Relaxed crystal structures

Ca2Pd2In (P4/mbm), relaxed in r2SCAN:
{"group": "P4/mbm", "cell": {"a": 7.442, "c": 4.076}, "sites": [["Ca", "4g", 0.1693, 0.6693, 0], ["Pd", "4h", 0.3669, 0.8669, 0.5], ["In", "2b", 0, 0, 0.5]]}

Ca2Cu2In (P4/mbm), relaxed in r2SCAN:
{"group": "P4/mbm", "cell": {"a": 7.465, "c": 3.998}, "sites": [["Ca", "4g", 0.1818, 0.6818, 0], ["Cu", "4h", 0.3854, 0.8854, 0.5], ["In", "2b", 0, 0, 0.5]]}

Na2Au2In (P4/mbm), relaxed in r2SCAN:
{"group": "P4/mbm", "cell": {"a": 7.281, "c": 4.315}, "sites": [["Na", "4g", 0.1642, 0.6642, 0], ["Au", "4h", 0.3634, 0.8634, 0.5], ["In", "2b", 0, 0, 0.5]]}

Ca2Au2In (P4/mbm), relaxed in r2SCAN:
{"group": "P4/mbm", "cell": {"a": 7.868, "c": 3.926}, "sites": [["Ca", "4g", 0.1725, 0.6725, 0], ["Au", "4h", 0.3718, 0.8718, 0.5], ["In", "2b", 0, 0, 0.5]]}

Na2Pt2In (P4/mbm), relaxed in r2SCAN:
{"group": "P4/mbm", "cell": {"a": 6.731, "c": 4.692}, "sites": [["Na", "4g", 0.165, 0.665, 0], ["Pt", "4h", 0.3659, 0.8659, 0.5], ["In", "2b", 0, 0, 0.5]]}

Ca2Rh2In (P4/mbm), relaxed in r2SCAN:
{"group": "P4/mbm", "cell": {"a": 6.933, "c": 4.471}, "sites": [["Ca", "4g", 0.1729, 0.6729, 0], ["Rh", "4h", 0.3688, 0.8688, 0.5], ["In", "2b", 0, 0, 0.5]]}
